Relaxed surfaces of Ag2ZnSnS4 (I-42m)

Miller indices refer to the conventional cell with roughly a = 5.6 Å, c = 12.2 Å. A slab's termination, or an adsorbate's site, needn't be the most stable one. Unless it was free, the lattice is the bulk crystal's, which may come from another functional.

A (110) slab (10 Ag, 20 S, 5 Sn and 5 Zn atoms), relaxed in r2SCAN+rVV10 with the first 12 atoms held:
40
Lattice="7.2008 0 0 -3.078 6.5098 0 0 0 33.7605" pbc="T T F"
S -1.896 5.761 14.905
Ag 3.6 0 14.954
S 3.243 2.506 15.002
Ag -1.539 3.255 14.954
Sn 0 0 16.88
S -0.125 2.417 16.88
Zn 2.061 3.255 16.88
S 1.884 5.59 16.88
Ag 3.6 0 18.807
S 3.243 2.506 18.758
Ag -1.539 3.255 18.807
S -1.896 5.761 18.855
S -2.118 5.552 7.046
Ag 0.038 5.737 7.891
S -0.091 2.409 8.83
Sn -2.947 6.491 9.012
S 1.967 5.552 9.211
Zn 1.796 3.314 9.652
Ag -1.326 3.309 10.821
Ag 0.45 6.452 11.048
S 3.325 2.503 11.12
S -1.961 5.754 11.134
Zn 7.186 0.017 13.019
S -0.195 2.368 12.96
S 1.916 5.678 13.017
Sn 2.06 3.263 13.057
Zn 7.186 0.017 20.742
Sn 2.06 3.263 20.703
S 1.916 5.678 20.744
S -0.195 2.368 20.801
S 3.325 2.503 22.64
S -1.961 5.754 22.626
Ag 0.45 6.452 22.712
Ag -1.326 3.309 22.94
Zn 1.796 3.314 24.108
S 1.967 5.552 24.55
Sn -2.947 6.491 24.749
S -0.091 2.409 24.931
Ag 0.038 5.737 25.869
S -2.118 5.552 26.715
